Relaxed point defects in CdZn2Te3 (Cc)

Each is one defect in a periodic cell, named by the atoms that it adds and removes. Nearby atoms may have rearranged, and its site needn't be the most stable one. Unless it was free, the lattice is the bulk crystal's, which may come from another functional.

Zn in place of one Te atom (Cd8Te23Zn17, charge +2), relaxed in r2SCAN+rVV10:
48
Lattice="-6.3092 6.6148 7.1679 -6.3092 -6.6148 7.1679 8.9187 6.6148 7.1831" pbc="T T T"
Te 0.068 1.204 2.83
Cd -1.293 -1.148 3.531
Zn -0.733 3.973 5.964
Te -5.194 1.102 6.213
Te -4.987 -3.187 6.257
Te -1.135 -1.301 6.333
Te -4.996 5.325 6.349
Te 2.589 5.417 6.355
Cd -6.282 -5.51 7.157
Zn -6.345 3.248 7.226
Zn 5.118 5.507 7.192
Zn 1.592 3.239 7.307
Zn -2.657 5.787 7.293
Cd -2.749 0.651 7.361
Te -2.402 -3.432 9.812
Te -6.374 -1.042 9.834
Te -6.23 3.177 9.847
Te 4.99 5.522 9.818
Te 1.352 3.194 9.879
Te -2.56 5.525 9.858
Te -2.406 1.285 9.991
Te 1.373 7.868 9.978
Zn -7.56 -3.252 10.446
Cd -3.69 -1.127 10.715
Zn -7.611 1.12 10.724
Zn -3.726 7.747 10.744
Zn 0.094 1.068 10.789
Zn -3.783 3.383 10.785
Zn 3.841 3.375 10.792
Cd 0.104 5.531 10.789
Zn 3.868 7.688 10.751
Te -7.612 1.073 13.366
Te -0.028 1.061 13.425
Te -3.654 3.452 13.423
Te -3.867 7.687 13.382
Te 0.126 10.065 13.422
Te 0.091 5.395 13.582
Zn -8.817 3.225 14.341
Zn -1.179 3.241 14.337
Zn 2.589 5.5 14.331
Cd -1.19 7.776 14.334
Cd -4.975 1.179 14.364
Zn -4.974 5.508 14.387
Te -1.138 3.176 17.014
Te -5.091 5.525 17.002
Te -1.173 7.869 17.135
Zn -6.254 3.369 17.948
Cd -2.434 5.504 17.887

Zn in place of one Te atom (Cd8Te23Zn17, charge +4), relaxed in r2SCAN+rVV10:
48
Lattice="-6.3092 6.6148 7.1679 -6.3092 -6.6148 7.1679 8.9187 6.6148 7.1831" pbc="T T T"
Cd -1.421 -1.652 3.823
Te -4.886 -3.117 6.329
Te -5.093 1.066 6.333
Te -1.08 3.426 6.353
Te -4.888 5.31 6.433
Te 2.656 5.435 6.416
Te -1.121 -1.18 6.477
Zn 5.133 5.378 7.084
Zn -6.318 -1.086 7.197
Cd -2.461 1.159 7.211
Zn -6.294 3.222 7.195
Zn 1.43 3.302 7.2
Zn -2.375 5.566 7.197
Zn 5.8 7.654 8.708
Te -2.361 -3.401 9.834
Te -6.293 -1.073 9.818
Te -6.086 3.148 9.817
Te 1.446 3.201 9.849
Te -2.524 5.5 9.814
Te 5.007 5.496 9.872
Te -2.437 1.22 10.005
Te 1.39 7.848 9.98
Zn 0.081 1.078 10.385
Cd -3.669 -1.152 10.811
Zn -7.422 1.101 10.788
Zn -3.656 3.383 10.83
Cd 0.121 5.487 10.764
Zn 3.807 3.121 10.924
Zn -7.735 -2.761 11.035
Zn -3.154 7.683 10.964
Zn 3.77 7.719 10.951
Te -7.581 1.102 13.4
Te 0.011 1.105 13.366
Te -3.624 3.418 13.442
Te -3.863 7.703 13.417
Te 0.206 10.013 13.415
Te 0.157 5.457 13.56
Cd 2.768 1.1 13.881
Zn -1.175 3.409 14.291
Zn -4.906 5.478 14.34
Cd -1.213 7.777 14.325
Cd -4.962 1.157 14.363
Zn -8.688 3.243 14.374
Te -5.026 5.487 16.978
Te -1.109 3.232 17.101
Te -1.001 7.871 17.122
Zn -6.209 3.359 17.951
Cd -2.484 5.719 18.027

Zn in place of one Te atom (Cd8Te23Zn17, charge -1, atomic moments summing to 0.5 μB), loosely relaxed in r2SCAN+rVV10:
48
Lattice="-6.3092 6.6148 7.1679 -6.3092 -6.6148 7.1679 8.9187 6.6148 7.1831" pbc="T T T"
Te -0.005 1.33 2.85
Cd -1.248 -1.093 3.518
Zn -1.106 3.846 6.108
Te -5.022 -3.17 6.298
Te -1.176 -1.226 6.341
Te -4.777 1.189 6.271
Te 2.307 5.097 6.415
Te -4.98 5.455 6.375
Zn -2.391 5.623 7.033
Zn -6.171 -0.912 7.104
Zn -6.2 3.229 7.106
Zn -2.55 -3.277 7.23
Cd -1.45 1.429 7.215
Zn 4.879 5.373 7.175
Zn 0.907 2.798 7.343
Te -6.432 -1.016 9.749
Te -2.607 5.583 9.742
Te -6.223 3.227 9.773
Te 4.965 5.514 9.824
Te -2.447 -3.426 9.868
Te -2.45 1.192 9.919
Te 1.367 3.126 9.954
Te 1.376 7.829 9.962
Zn -7.549 1.159 10.741
Zn -3.716 3.388 10.682
Cd 0.02 5.48 10.728
Cd -3.814 -1.126 10.783
Zn 3.864 3.343 10.832
Zn -3.799 7.705 10.783
Zn 3.863 7.729 10.847
Zn -7.688 -3.122 10.864
Zn 0.006 1.065 10.86
Te -3.644 3.351 13.349
Te -7.627 1.251 13.383
Te -3.79 7.596 13.429
Te 0.153 10.056 13.415
Te -0.141 0.963 13.486
Te 0.187 5.408 13.536
Cd -4.965 1.036 14.305
Zn -1.165 3.264 14.304
Zn -4.982 5.391 14.299
Cd -1.135 7.744 14.331
Cd 2.539 1.128 14.394
Te -1.167 3.196 16.957
Te -5.127 5.527 16.965
Te -1.149 7.845 17.139
Zn -6.255 3.345 17.923
Cd -2.477 5.488 17.925
